Relaxed structures from a DFT study of an adlayer of atomic H on Si-terminated IrSi(011) (axes b < a < c)

They can include metastable forms and reference structures, such as a clean host or a free molecule. Learned potentials proposed many of the starting structures, and made any amorphous part.

A slab (HIr48Si48), relaxed in rev-vdW-DF2 with the first 48 atoms held:
97
Lattice="13.176 0 0 -5.5698 11.9409 0 0 0 22.5" pbc="T T F"
Si 6.923 2.416 6
Si -0.296 2.818 6
Si 2.237 5.401 6
Si 8.194 5.803 6
Si -2.449 8.386 6
Si 3.507 8.788 6
Si 6.04 11.371 6
Si -1.179 11.774 6
Ir 0.398 0.6 6.788
Ir 4.62 2.107 6.788
Ir 8.888 3.585 6.788
Ir -0.066 5.092 6.788
Ir 4.201 6.571 6.788
Ir 8.423 8.078 6.788
Ir -0.485 9.556 6.788
Ir 3.737 11.063 6.788
Ir 6.696 0.194 7.05
Ir 10.963 1.672 7.05
Ir 2.009 3.179 7.05
Ir 6.277 4.657 7.05
Ir -2.677 6.164 7.05
Ir 1.59 7.643 7.05
Ir 5.812 9.15 7.05
Ir -3.096 10.628 7.05
Si 2.703 0.961 7.837
Si 8.66 1.364 7.837
Si 11.193 3.947 7.837
Si 3.973 4.349 7.837
Si 6.506 6.932 7.837
Si -0.713 7.334 7.837
Si 1.82 9.917 7.837
Si 7.777 10.319 7.837
Si 12.434 0.724 8.916
Si 5.215 1.126 8.916
Si 7.747 3.709 8.916
Si 0.528 4.111 8.916
Si 3.061 6.694 8.916
Si 9.018 7.096 8.916
Si -1.625 9.68 8.916
Si 4.331 10.082 8.916
Ir 10.131 0.415 9.704
Ir 1.222 1.894 9.704
Ir 5.444 3.401 9.704
Ir 9.712 4.879 9.704
Ir 0.758 6.386 9.704
Ir 5.025 7.864 9.704
Ir -3.929 9.371 9.704
Ir 0.339 10.849 9.704
Ir 7.524 1.504 9.912
Ir -1.375 2.981 9.914
Ir 7.115 5.958 9.91
Ir -1.847 7.474 9.914
Ir 2.427 8.948 9.913
Ir 6.642 10.461 9.915
Ir -2.263 11.926 9.903
Ir 2.841 4.481 9.966
Si 3.538 2.253 10.727
Si 9.504 2.655 10.743
Si 4.837 5.641 10.737
Si 7.316 8.243 10.746
Si 0.133 8.626 10.748
Si 2.627 11.23 10.744
Si -4.553 11.608 10.734
Si -1.175 5.259 10.751
Si 0.111 2.163 11.87
Si 6.149 2.518 11.879
Si 8.611 5.141 11.881
Si 1.451 5.503 11.874
Si 3.917 8.129 11.882
Si -3.228 8.469 11.882
Si -0.769 11.116 11.879
Si 5.254 11.464 11.881
Ir 6.844 0.306 12.59
Ir 10.986 1.86 12.586
Ir 6.31 4.851 12.597
Ir -2.521 6.268 12.6
Ir 1.614 7.836 12.596
Ir 5.968 9.254 12.595
Ir -3.071 10.803 12.578
Ir 2.094 3.307 12.74
Ir 4.191 1.376 12.815
Ir 8.383 2.893 12.809
Ir -0.498 4.36 12.828
Ir 3.698 5.872 12.778
Ir 8.004 7.327 12.81
Ir -0.991 8.868 12.811
Ir 3.315 10.318 12.81
Ir 7.497 11.842 12.795
Si 9.103 0.657 13.418
Si 1.874 1.032 13.383
Si 4.447 3.646 13.415
Si 10.352 4.053 13.423
Si -0.271 6.641 13.422
Si 5.664 7.04 13.413
Si 8.222 9.606 13.414
Si 0.982 10.032 13.416
H 1.732 3.558 14.284

A slab (HIr48Si48), relaxed in rev-vdW-DF2 with the first 48 atoms held:
97
Lattice="13.176 0 0 -5.5698 11.9409 0 0 0 22.5" pbc="T T F"
Si 6.923 2.416 6
Si -0.296 2.818 6
Si 2.237 5.401 6
Si 8.194 5.803 6
Si -2.449 8.386 6
Si 3.507 8.788 6
Si 6.04 11.371 6
Si -1.179 11.774 6
Ir 0.398 0.6 6.788
Ir 4.62 2.107 6.788
Ir 8.888 3.585 6.788
Ir -0.066 5.092 6.788
Ir 4.201 6.571 6.788
Ir 8.423 8.078 6.788
Ir -0.485 9.556 6.788
Ir 3.737 11.063 6.788
Ir 6.696 0.194 7.05
Ir 10.963 1.672 7.05
Ir 2.009 3.179 7.05
Ir 6.277 4.657 7.05
Ir -2.677 6.164 7.05
Ir 1.59 7.643 7.05
Ir 5.812 9.15 7.05
Ir -3.096 10.628 7.05
Si 2.703 0.961 7.837
Si 8.66 1.364 7.837
Si 11.193 3.947 7.837
Si 3.973 4.349 7.837
Si 6.506 6.932 7.837
Si -0.713 7.334 7.837
Si 1.82 9.917 7.837
Si 7.777 10.319 7.837
Si 12.434 0.724 8.916
Si 5.215 1.126 8.916
Si 7.747 3.709 8.916
Si 0.528 4.111 8.916
Si 3.061 6.694 8.916
Si 9.018 7.096 8.916
Si -1.625 9.68 8.916
Si 4.331 10.082 8.916
Ir 10.131 0.415 9.704
Ir 1.222 1.894 9.704
Ir 5.444 3.401 9.704
Ir 9.712 4.879 9.704
Ir 0.758 6.386 9.704
Ir 5.025 7.864 9.704
Ir -3.929 9.371 9.704
Ir 0.339 10.849 9.704
Ir 7.521 1.507 9.905
Ir -1.377 2.976 9.911
Ir 2.832 4.489 9.903
Ir 7.115 5.959 9.891
Ir -1.85 7.474 9.912
Ir 2.428 8.946 9.91
Ir 6.642 10.458 9.914
Ir -2.262 11.928 9.907
Si 3.516 2.276 10.73
Si 9.501 2.654 10.736
Si -1.179 5.259 10.745
Si 4.822 5.633 10.725
Si 7.313 8.239 10.747
Si 0.132 8.621 10.742
Si 2.632 11.229 10.736
Si -4.558 11.609 10.752
Si 0.11 2.148 11.886
Si 6.092 2.527 11.931
Si 8.607 5.141 11.875
Si 1.445 5.478 11.874
Si 3.918 8.109 11.888
Si -3.233 8.475 11.888
Si -0.78 11.093 11.878
Si 5.266 11.453 11.885
Ir 2.177 3.265 12.549
Ir 6.3 4.858 12.527
Ir 6.847 0.293 12.563
Ir 10.976 1.858 12.579
Ir -2.523 6.264 12.603
Ir 1.612 7.821 12.578
Ir 5.96 9.236 12.601
Ir -3.084 10.814 12.593
Ir 4.194 1.336 12.757
Ir 8.362 2.889 12.79
Ir -0.488 4.337 12.805
Ir 3.676 5.835 12.761
Ir 8.002 7.322 12.81
Ir -0.993 8.857 12.806
Ir 3.318 10.307 12.8
Ir 7.493 11.854 12.817
Si 9.094 0.654 13.397
Si 1.875 1.077 13.428
Si 10.344 4.044 13.412
Si -0.267 6.619 13.413
Si 5.654 6.996 13.417
Si 8.214 9.604 13.409
Si 0.987 10.019 13.403
Si 4.409 3.631 13.63
H 4.6 3.547 15.115

A slab (HIr48Si48), relaxed in rev-vdW-DF2 with the first 48 atoms held:
97
Lattice="13.176 0 0 -5.5698 11.9409 0 0 0 22.5" pbc="T T F"
Si 6.923 2.416 6
Si -0.296 2.818 6
Si 2.237 5.401 6
Si 8.194 5.803 6
Si -2.449 8.386 6
Si 3.507 8.788 6
Si 6.04 11.371 6
Si -1.179 11.774 6
Ir 0.398 0.6 6.788
Ir 4.62 2.107 6.788
Ir 8.888 3.585 6.788
Ir -0.066 5.092 6.788
Ir 4.201 6.571 6.788
Ir 8.423 8.078 6.788
Ir -0.485 9.556 6.788
Ir 3.737 11.063 6.788
Ir 6.696 0.194 7.05
Ir 10.963 1.672 7.05
Ir 2.009 3.179 7.05
Ir 6.277 4.657 7.05
Ir -2.677 6.164 7.05
Ir 1.59 7.643 7.05
Ir 5.812 9.15 7.05
Ir -3.096 10.628 7.05
Si 2.703 0.961 7.837
Si 8.66 1.364 7.837
Si 11.193 3.947 7.837
Si 3.973 4.349 7.837
Si 6.506 6.932 7.837
Si -0.713 7.334 7.837
Si 1.82 9.917 7.837
Si 7.777 10.319 7.837
Si 12.434 0.724 8.916
Si 5.215 1.126 8.916
Si 7.747 3.709 8.916
Si 0.528 4.111 8.916
Si 3.061 6.694 8.916
Si 9.018 7.096 8.916
Si -1.625 9.68 8.916
Si 4.331 10.082 8.916
Ir 10.131 0.415 9.704
Ir 1.222 1.894 9.704
Ir 5.444 3.401 9.704
Ir 9.712 4.879 9.704
Ir 0.758 6.386 9.704
Ir 5.025 7.864 9.704
Ir -3.929 9.371 9.704
Ir 0.339 10.849 9.704
Ir 7.529 1.505 9.916
Ir -1.375 2.981 9.916
Ir 2.839 4.492 9.916
Ir 7.111 5.959 9.908
Ir -1.847 7.478 9.913
Ir 2.433 8.963 9.926
Ir -2.257 11.931 9.914
Ir 6.645 10.453 9.955
Si 3.514 2.275 10.747
Si -1.176 5.264 10.748
Si 4.821 5.64 10.74
Si 7.333 8.233 10.729
Si 9.507 2.659 10.753
Si 0.134 8.625 10.75
Si 2.641 11.229 10.76
Si -4.539 11.611 10.75
Si 0.121 2.167 11.884
Si 6.153 2.503 11.879
Si 8.609 5.162 11.882
Si 1.457 5.504 11.882
Si 3.922 8.139 11.86
Si -3.227 8.501 11.886
Si -0.76 11.111 11.885
Si 5.268 11.49 11.869
Ir 6.876 0.286 12.583
Ir 10.992 1.881 12.608
Ir 2.174 3.29 12.598
Ir 6.304 4.846 12.582
Ir -2.522 6.289 12.598
Ir 1.625 7.843 12.597
Ir -3.063 10.828 12.616
Ir 4.215 1.359 12.806
Ir 8.382 2.911 12.814
Ir -0.481 4.357 12.812
Ir 3.696 5.881 12.798
Ir 7.992 7.359 12.807
Ir -0.986 8.87 12.817
Ir 5.913 9.275 12.751
Ir 7.504 11.86 12.797
Ir 3.329 10.344 12.928
Si 9.111 0.699 13.439
Si 1.872 1.081 13.417
Si 4.427 3.642 13.412
Si 10.36 4.077 13.418
Si -0.262 6.636 13.421
Si 5.673 7.014 13.417
Si 8.229 9.63 13.43
Si 0.987 10.027 13.439
H 4.799 9.791 13.967

A slab (H4Ir48Si48), relaxed in rev-vdW-DF2 with the first 48 atoms held:
100
Lattice="13.176 0 0 -5.5698 11.9409 0 0 0 22.5" pbc="T T F"
Si 6.923 2.416 6
Si -0.296 2.818 6
Si 2.237 5.401 6
Si 8.194 5.803 6
Si -2.449 8.386 6
Si 3.507 8.788 6
Si 6.04 11.371 6
Si -1.179 11.774 6
Ir 0.398 0.6 6.788
Ir 4.62 2.107 6.788
Ir 8.888 3.585 6.788
Ir -0.066 5.092 6.788
Ir 4.201 6.571 6.788
Ir 8.423 8.078 6.788
Ir -0.485 9.556 6.788
Ir 3.737 11.063 6.788
Ir 6.696 0.194 7.05
Ir 10.963 1.672 7.05
Ir 2.009 3.179 7.05
Ir 6.277 4.657 7.05
Ir -2.677 6.164 7.05
Ir 1.59 7.643 7.05
Ir 5.812 9.15 7.05
Ir -3.096 10.628 7.05
Si 2.703 0.961 7.837
Si 8.66 1.364 7.837
Si 11.193 3.947 7.837
Si 3.973 4.349 7.837
Si 6.506 6.932 7.837
Si -0.713 7.334 7.837
Si 1.82 9.917 7.837
Si 7.777 10.319 7.837
Si 12.434 0.724 8.916
Si 5.215 1.126 8.916
Si 7.747 3.709 8.916
Si 0.528 4.111 8.916
Si 3.061 6.694 8.916
Si 9.018 7.096 8.916
Si -1.625 9.68 8.916
Si 4.331 10.082 8.916
Ir 10.131 0.415 9.704
Ir 1.222 1.894 9.704
Ir 5.444 3.401 9.704
Ir 9.712 4.879 9.704
Ir 0.758 6.386 9.704
Ir 5.025 7.864 9.704
Ir -3.929 9.371 9.704
Ir 0.339 10.849 9.704
Ir 7.518 1.499 9.907
Ir -1.375 2.972 9.905
Ir 2.838 4.485 9.944
Ir 7.109 5.948 9.902
Ir -1.851 7.474 9.907
Ir 2.422 8.941 9.91
Ir 6.627 10.445 9.891
Ir -2.27 11.92 9.929
Si 3.518 2.264 10.692
Si 9.499 2.648 10.722
Si -1.172 5.251 10.717
Si 4.831 5.634 10.731
Si 7.318 8.236 10.721
Si 0.131 8.616 10.729
Si 2.621 11.223 10.73
Si -4.576 11.61 10.699
Si 0.114 2.066 11.901
Si 6.123 2.473 11.879
Si 8.569 5.087 11.876
Si 1.429 5.466 11.864
Si 3.882 8.079 11.884
Si -3.299 8.437 11.904
Si -0.787 11.063 11.853
Si 5.223 11.403 11.867
Ir 10.968 1.805 12.535
Ir -2.548 6.219 12.54
Ir 5.944 9.189 12.518
Ir 6.815 0.262 12.571
Ir 2.064 3.248 12.617
Ir 6.273 4.8 12.586
Ir 1.583 7.791 12.585
Ir -3.07 10.73 12.575
Ir 4.136 1.312 12.724
Ir 7.973 7.274 12.746
Ir 7.462 11.752 12.71
Ir 8.365 2.843 12.788
Ir -0.525 4.301 12.776
Ir 3.671 5.827 12.765
Ir -1.013 8.812 12.781
Ir 3.285 10.277 12.788
Si 9.083 0.612 13.399
Si 4.401 3.566 13.384
Si 10.335 4.003 13.392
Si -0.304 6.578 13.4
Si 5.643 7.002 13.41
Si 0.953 9.985 13.405
Si 1.819 0.976 13.605
Si 8.156 9.562 13.623
H -2.791 10.598 14.146
H 1.782 3.43 14.183
H 1.726 1.026 15.1
H 8.282 9.513 15.117

A slab (H4Ir48Si48), relaxed in rev-vdW-DF2 with the first 48 atoms held:
100
Lattice="13.176 0 0 -5.5698 11.9409 0 0 0 22.5" pbc="T T F"
Si 6.923 2.416 6
Si -0.296 2.818 6
Si 2.237 5.401 6
Si 8.194 5.803 6
Si -2.449 8.386 6
Si 3.507 8.788 6
Si 6.04 11.371 6
Si -1.179 11.774 6
Ir 0.398 0.6 6.788
Ir 4.62 2.107 6.788
Ir 8.888 3.585 6.788
Ir -0.066 5.092 6.788
Ir 4.201 6.571 6.788
Ir 8.423 8.078 6.788
Ir -0.485 9.556 6.788
Ir 3.737 11.063 6.788
Ir 6.696 0.194 7.05
Ir 10.963 1.672 7.05
Ir 2.009 3.179 7.05
Ir 6.277 4.657 7.05
Ir -2.677 6.164 7.05
Ir 1.59 7.643 7.05
Ir 5.812 9.15 7.05
Ir -3.096 10.628 7.05
Si 2.703 0.961 7.837
Si 8.66 1.364 7.837
Si 11.193 3.947 7.837
Si 3.973 4.349 7.837
Si 6.506 6.932 7.837
Si -0.713 7.334 7.837
Si 1.82 9.917 7.837
Si 7.777 10.319 7.837
Si 12.434 0.724 8.916
Si 5.215 1.126 8.916
Si 7.747 3.709 8.916
Si 0.528 4.111 8.916
Si 3.061 6.694 8.916
Si 9.018 7.096 8.916
Si -1.625 9.68 8.916
Si 4.331 10.082 8.916
Ir 10.131 0.415 9.704
Ir 1.222 1.894 9.704
Ir 5.444 3.401 9.704
Ir 9.712 4.879 9.704
Ir 0.758 6.386 9.704
Ir 5.025 7.864 9.704
Ir -3.929 9.371 9.704
Ir 0.339 10.849 9.704
Ir -1.375 2.973 9.909
Ir 2.83 4.467 9.944
Ir 7.109 5.96 9.944
Ir -1.852 7.468 9.914
Ir 2.422 8.937 9.901
Ir 6.633 10.455 9.912
Ir -2.265 11.924 9.9
Ir 7.523 1.495 9.964
Si 3.531 2.254 10.719
Si 9.518 2.651 10.712
Si -1.181 5.254 10.739
Si 4.809 5.641 10.697
Si 7.303 8.253 10.723
Si 0.129 8.615 10.721
Si 2.649 11.205 10.714
Si -4.56 11.603 10.721
Si 0.088 2.118 11.868
Si 6.069 2.487 11.886
Si 8.597 5.098 11.86
Si 1.43 5.445 11.86
Si 3.894 8.092 11.873
Si -3.258 8.422 11.877
Si -0.805 11.063 11.859
Si 5.236 11.426 11.873
Ir 1.6 7.768 12.549
Ir 10.969 1.815 12.562
Ir 6.323 4.751 12.614
Ir -2.55 6.224 12.593
Ir 5.928 9.222 12.582
Ir -3.102 10.751 12.551
Ir 6.742 0.281 12.685
Ir 8.367 2.827 12.747
Ir 2.085 3.265 12.678
Ir 3.688 5.8 12.732
Ir 4.143 1.327 12.769
Ir -0.526 4.31 12.802
Ir 7.958 7.283 12.759
Ir -1.01 8.807 12.78
Ir 3.271 10.292 12.799
Ir 7.477 11.8 12.782
Si 9.106 0.613 13.403
Si 1.848 0.992 13.368
Si 10.321 4.001 13.406
Si -0.288 6.582 13.409
Si 5.609 7.003 13.388
Si 8.192 9.552 13.398
Si 0.964 9.942 13.371
Si 4.384 3.602 13.642
H 6.408 0.526 14.237
H 1.813 3.549 14.233
H 6.616 4.576 14.179
H 4.51 3.535 15.135

A slab (H4Ir48Si48), relaxed in rev-vdW-DF2 with the first 48 atoms held:
100
Lattice="13.176 0 0 -5.5698 11.9409 0 0 0 22.5" pbc="T T F"
Si 6.923 2.416 6
Si -0.296 2.818 6
Si 2.237 5.401 6
Si 8.194 5.803 6
Si -2.449 8.386 6
Si 3.507 8.788 6
Si 6.04 11.371 6
Si -1.179 11.774 6
Ir 0.398 0.6 6.788
Ir 4.62 2.107 6.788
Ir 8.888 3.585 6.788
Ir -0.066 5.092 6.788
Ir 4.201 6.571 6.788
Ir 8.423 8.078 6.788
Ir -0.485 9.556 6.788
Ir 3.737 11.063 6.788
Ir 6.696 0.194 7.05
Ir 10.963 1.672 7.05
Ir 2.009 3.179 7.05
Ir 6.277 4.657 7.05
Ir -2.677 6.164 7.05
Ir 1.59 7.643 7.05
Ir 5.812 9.15 7.05
Ir -3.096 10.628 7.05
Si 2.703 0.961 7.837
Si 8.66 1.364 7.837
Si 11.193 3.947 7.837
Si 3.973 4.349 7.837
Si 6.506 6.932 7.837
Si -0.713 7.334 7.837
Si 1.82 9.917 7.837
Si 7.777 10.319 7.837
Si 12.434 0.724 8.916
Si 5.215 1.126 8.916
Si 7.747 3.709 8.916
Si 0.528 4.111 8.916
Si 3.061 6.694 8.916
Si 9.018 7.096 8.916
Si -1.625 9.68 8.916
Si 4.331 10.082 8.916
Ir 10.131 0.415 9.704
Ir 1.222 1.894 9.704
Ir 5.444 3.401 9.704
Ir 9.712 4.879 9.704
Ir 0.758 6.386 9.704
Ir 5.025 7.864 9.704
Ir -3.929 9.371 9.704
Ir 0.339 10.849 9.704
Ir 7.511 1.492 9.892
Ir -1.382 2.973 9.945
Ir 2.83 4.485 9.908
Ir 7.107 5.948 9.902
Ir -1.854 7.475 9.906
Ir 2.419 8.935 9.903
Ir 6.629 10.452 9.891
Ir -2.268 11.93 9.948
Si 3.499 2.285 10.721
Si 9.481 2.647 10.702
Si -1.18 5.268 10.709
Si 4.812 5.628 10.737
Si 7.321 8.236 10.703
Si 0.126 8.617 10.734
Si 2.629 11.225 10.711
Si -4.58 11.605 10.7
Si 0.099 2.101 11.86
Si 6.115 2.453 11.872
Si 8.566 5.07 11.872
Si 1.437 5.449 11.884
Si 3.873 8.055 11.878
Si -3.304 8.436 11.902
Si -0.796 11.054 11.866
Si 5.182 11.411 11.891
Ir 6.827 0.235 12.517
Ir -2.562 6.215 12.544
Ir 5.941 9.188 12.485
Ir 11.002 1.738 12.6
Ir 2.128 3.236 12.588
Ir 6.272 4.782 12.565
Ir 1.571 7.78 12.575
Ir -3.074 10.705 12.617
Ir 4.157 1.306 12.748
Ir -0.531 4.291 12.744
Ir 7.96 7.259 12.727
Ir 3.276 10.244 12.728
Ir 7.479 11.747 12.746
Ir 8.364 2.793 12.753
Ir 3.675 5.828 12.799
Ir -1.015 8.809 12.788
Si 1.811 1.011 13.387
Si 4.392 3.576 13.396
Si 10.303 3.996 13.379
Si -0.309 6.561 13.39
Si 5.653 7 13.409
Si 0.963 9.984 13.416
Si 9.039 0.577 13.633
Si 8.138 9.532 13.627
H 11.285 1.563 14.167
H -2.8 10.516 14.185
H 9.175 0.5 15.123
H 8.243 9.465 15.121

A slab (H4Ir48Si48), relaxed in rev-vdW-DF2 with the first 48 atoms held:
100
Lattice="13.176 0 0 -5.5698 11.9409 0 0 0 22.5" pbc="T T F"
Si 6.923 2.416 6
Si -0.296 2.818 6
Si 2.237 5.401 6
Si 8.194 5.803 6
Si -2.449 8.386 6
Si 3.507 8.788 6
Si 6.04 11.371 6
Si -1.179 11.774 6
Ir 0.398 0.6 6.788
Ir 4.62 2.107 6.788
Ir 8.888 3.585 6.788
Ir -0.066 5.092 6.788
Ir 4.201 6.571 6.788
Ir 8.423 8.078 6.788
Ir -0.485 9.556 6.788
Ir 3.737 11.063 6.788
Ir 6.696 0.194 7.05
Ir 10.963 1.672 7.05
Ir 2.009 3.179 7.05
Ir 6.277 4.657 7.05
Ir -2.677 6.164 7.05
Ir 1.59 7.643 7.05
Ir 5.812 9.15 7.05
Ir -3.096 10.628 7.05
Si 2.703 0.961 7.837
Si 8.66 1.364 7.837
Si 11.193 3.947 7.837
Si 3.973 4.349 7.837
Si 6.506 6.932 7.837
Si -0.713 7.334 7.837
Si 1.82 9.917 7.837
Si 7.777 10.319 7.837
Si 12.434 0.724 8.916
Si 5.215 1.126 8.916
Si 7.747 3.709 8.916
Si 0.528 4.111 8.916
Si 3.061 6.694 8.916
Si 9.018 7.096 8.916
Si -1.625 9.68 8.916
Si 4.331 10.082 8.916
Ir 10.131 0.415 9.704
Ir 1.222 1.894 9.704
Ir 5.444 3.401 9.704
Ir 9.712 4.879 9.704
Ir 0.758 6.386 9.704
Ir 5.025 7.864 9.704
Ir -3.929 9.371 9.704
Ir 0.339 10.849 9.704
Ir 7.516 1.483 9.941
Ir -1.38 2.958 9.872
Ir 2.834 4.485 9.91
Ir 7.116 5.961 9.91
Ir 2.422 8.935 9.898
Ir 6.636 10.459 9.903
Ir -2.261 11.932 9.912
Ir -1.846 7.467 9.951
Si 3.501 2.27 10.738
Si 9.515 2.644 10.702
Si -1.163 5.23 10.713
Si 4.814 5.638 10.728
Si 7.312 8.242 10.723
Si 0.144 8.618 10.718
Si 2.655 11.212 10.725
Si -4.561 11.605 10.726
Si 0.098 2.126 11.86
Si 6.104 2.47 11.855
Si 8.611 5.064 11.908
Si 1.436 5.453 11.881
Si 3.892 8.095 11.876
Si -3.26 8.453 11.862
Si -0.801 11.087 11.87
Si 5.196 11.462 11.927
Ir 10.968 1.853 12.486
Ir 6.284 4.808 12.549
Ir 2.131 3.256 12.587
Ir -2.618 6.239 12.626
Ir 1.593 7.779 12.57
Ir 5.938 9.232 12.554
Ir -3.101 10.784 12.572
Ir 6.778 0.286 12.675
Ir 8.348 2.816 12.7
Ir 4.159 1.343 12.808
Ir -0.547 4.296 12.77
Ir 3.681 5.844 12.791
Ir 7.964 7.303 12.784
Ir -1.01 8.818 12.757
Ir 3.285 10.288 12.77
Ir 7.463 11.818 12.777
Si 1.827 1.037 13.405
Si 4.395 3.619 13.403
Si -0.286 6.561 13.382
Si 5.647 7.01 13.393
Si 8.186 9.585 13.396
Si 0.97 9.96 13.361
Si 9.117 0.647 13.619
Si 10.32 3.943 13.634
H 6.523 0.562 14.234
H -2.905 6.41 14.192
H 9.272 0.596 15.111
H 10.195 4.021 15.127

A slab (H12Ir48Si48), relaxed in rev-vdW-DF2 with the first 48 atoms held:
108
Lattice="13.176 0 0 -5.5698 11.9409 0 0 0 22.5" pbc="T T F"
Si 6.923 2.416 6
Si -0.296 2.818 6
Si 2.237 5.401 6
Si 8.194 5.803 6
Si -2.449 8.386 6
Si 3.507 8.788 6
Si 6.04 11.371 6
Si -1.179 11.774 6
Ir 0.398 0.6 6.788
Ir 4.62 2.107 6.788
Ir 8.888 3.585 6.788
Ir -0.066 5.092 6.788
Ir 4.201 6.571 6.788
Ir 8.423 8.078 6.788
Ir -0.485 9.556 6.788
Ir 3.737 11.063 6.788
Ir 6.696 0.194 7.05
Ir 10.963 1.672 7.05
Ir 2.009 3.179 7.05
Ir 6.277 4.657 7.05
Ir -2.677 6.164 7.05
Ir 1.59 7.643 7.05
Ir 5.812 9.15 7.05
Ir -3.096 10.628 7.05
Si 2.703 0.961 7.837
Si 8.66 1.364 7.837
Si 11.193 3.947 7.837
Si 3.973 4.349 7.837
Si 6.506 6.932 7.837
Si -0.713 7.334 7.837
Si 1.82 9.917 7.837
Si 7.777 10.319 7.837
Si 12.434 0.724 8.916
Si 5.215 1.126 8.916
Si 7.747 3.709 8.916
Si 0.528 4.111 8.916
Si 3.061 6.694 8.916
Si 9.018 7.096 8.916
Si -1.625 9.68 8.916
Si 4.331 10.082 8.916
Ir 10.131 0.415 9.704
Ir 1.222 1.894 9.704
Ir 5.444 3.401 9.704
Ir 9.712 4.879 9.704
Ir 0.758 6.386 9.704
Ir 5.025 7.864 9.704
Ir -3.929 9.371 9.704
Ir 0.339 10.849 9.704
Ir 7.503 1.473 9.911
Ir 11.785 2.946 9.91
Ir 2.828 4.479 9.939
Ir 7.109 5.939 9.894
Ir -1.868 7.448 9.911
Ir 2.406 8.915 9.912
Ir 6.617 10.438 9.884
Ir -2.272 11.909 9.927
Si 3.506 2.257 10.656
Si 9.488 2.642 10.667
Si -1.172 5.237 10.661
Si 4.826 5.624 10.685
Si 7.308 8.229 10.681
Si 0.113 8.614 10.668
Si 2.628 11.207 10.672
Si -4.577 11.595 10.665
Si 6.064 2.396 11.841
Si 3.841 7.995 11.845
Si 0.072 1.978 11.863
Si 8.546 4.972 11.894
Si 1.337 5.392 11.88
Si -3.358 8.363 11.867
Si -0.816 10.951 11.871
Si 5.137 11.33 11.889
Ir 6.707 0.196 12.538
Ir 10.957 1.678 12.512
Ir 6.233 4.708 12.512
Ir -2.654 6.153 12.515
Ir 1.568 7.666 12.546
Ir 5.88 9.115 12.462
Ir -3.107 10.641 12.527
Ir 2.001 3.176 12.561
Ir -0.614 4.203 12.647
Ir 4.066 1.243 12.67
Ir 8.32 2.716 12.661
Ir 3.634 5.73 12.701
Ir 7.898 7.193 12.685
Ir -1.061 8.687 12.652
Ir 3.189 10.181 12.664
Ir 7.429 11.653 12.657
Si 4.351 3.487 13.351
Si 5.59 6.92 13.374
Si 10.275 3.887 13.549
Si 9.008 0.503 13.558
Si 1.769 0.89 13.563
Si -0.382 6.47 13.552
Si 8.101 9.473 13.581
Si 0.886 9.869 13.562
H 6.49 0.417 14.109
H 11.252 1.568 14.084
H 1.719 3.372 14.126
H -2.884 6.367 14.087
H 1.851 7.557 14.118
H -2.809 10.512 14.096
H 10.213 3.951 15.044
H -0.299 6.427 15.048
H 9.113 0.462 15.052
H 1.686 0.954 15.057
H 8.239 9.424 15.073
H 0.793 9.945 15.056

A slab (H12Ir48Si48), relaxed in rev-vdW-DF2 with the first 48 atoms held:
108
Lattice="13.176 0 0 -5.5698 11.9409 0 0 0 22.5" pbc="T T F"
Si 6.923 2.416 6
Si -0.296 2.818 6
Si 2.237 5.401 6
Si 8.194 5.803 6
Si -2.449 8.386 6
Si 3.507 8.788 6
Si 6.04 11.371 6
Si -1.179 11.774 6
Ir 0.398 0.6 6.788
Ir 4.62 2.107 6.788
Ir 8.888 3.585 6.788
Ir -0.066 5.092 6.788
Ir 4.201 6.571 6.788
Ir 8.423 8.078 6.788
Ir -0.485 9.556 6.788
Ir 3.737 11.063 6.788
Ir 6.696 0.194 7.05
Ir 10.963 1.672 7.05
Ir 2.009 3.179 7.05
Ir 6.277 4.657 7.05
Ir -2.677 6.164 7.05
Ir 1.59 7.643 7.05
Ir 5.812 9.15 7.05
Ir -3.096 10.628 7.05
Si 2.703 0.961 7.837
Si 8.66 1.364 7.837
Si 11.193 3.947 7.837
Si 3.973 4.349 7.837
Si 6.506 6.932 7.837
Si -0.713 7.334 7.837
Si 1.82 9.917 7.837
Si 7.777 10.319 7.837
Si 12.434 0.724 8.916
Si 5.215 1.126 8.916
Si 7.747 3.709 8.916
Si 0.528 4.111 8.916
Si 3.061 6.694 8.916
Si 9.018 7.096 8.916
Si -1.625 9.68 8.916
Si 4.331 10.082 8.916
Ir 10.131 0.415 9.704
Ir 1.222 1.894 9.704
Ir 5.444 3.401 9.704
Ir 9.712 4.879 9.704
Ir 0.758 6.386 9.704
Ir 5.025 7.864 9.704
Ir -3.929 9.371 9.704
Ir 0.339 10.849 9.704
Ir 7.508 1.48 9.929
Ir -1.382 2.962 9.943
Ir 2.824 4.465 9.928
Ir 7.089 5.926 9.922
Ir -1.867 7.459 9.89
Ir 2.406 8.915 9.926
Ir 6.62 10.431 9.913
Ir -2.272 11.908 9.929
Si 3.505 2.252 10.659
Si 9.495 2.639 10.663
Si -1.189 5.257 10.671
Si 4.802 5.633 10.68
Si 7.317 8.221 10.673
Si 0.104 8.62 10.681
Si 2.625 11.208 10.665
Si -4.57 11.596 10.658
Si 6.072 2.391 11.833
Si 8.522 5.009 11.842
Si 1.381 5.364 11.836
Si 0.074 1.984 11.87
Si 3.869 7.957 11.866
Si -3.352 8.357 11.89
Si -0.808 10.95 11.864
Si 5.126 11.352 11.86
Ir -2.635 6.144 12.484
Ir 5.822 9.155 12.521
Ir -3.1 10.639 12.525
Ir 6.71 0.198 12.55
Ir 10.969 1.661 12.558
Ir 2 3.163 12.577
Ir 6.283 4.663 12.622
Ir 1.586 7.647 12.589
Ir 7.435 11.654 12.644
Ir 4.067 1.237 12.678
Ir 8.348 2.712 12.687
Ir -0.606 4.22 12.695
Ir 3.654 5.705 12.698
Ir 7.873 7.198 12.671
Ir -1.048 8.701 12.702
Ir 3.175 10.171 12.651
Si 4.325 3.476 13.335
Si -0.394 6.483 13.324
Si 10.246 3.93 13.357
Si 9.001 0.484 13.568
Si 1.764 0.878 13.565
Si 5.595 6.911 13.583
Si 8.116 9.46 13.555
Si 0.903 9.887 13.582
H 6.48 0.43 14.117
H 11.265 1.492 14.124
H 1.708 3.347 14.142
H 1.95 7.537 14.149
H 5.589 9.388 14.09
H -2.812 10.519 14.097
H 6.668 4.57 14.175
H 9.113 0.419 15.061
H 1.685 0.932 15.061
H 5.492 7.01 15.075
H 8.201 9.433 15.051
H 0.828 9.96 15.077
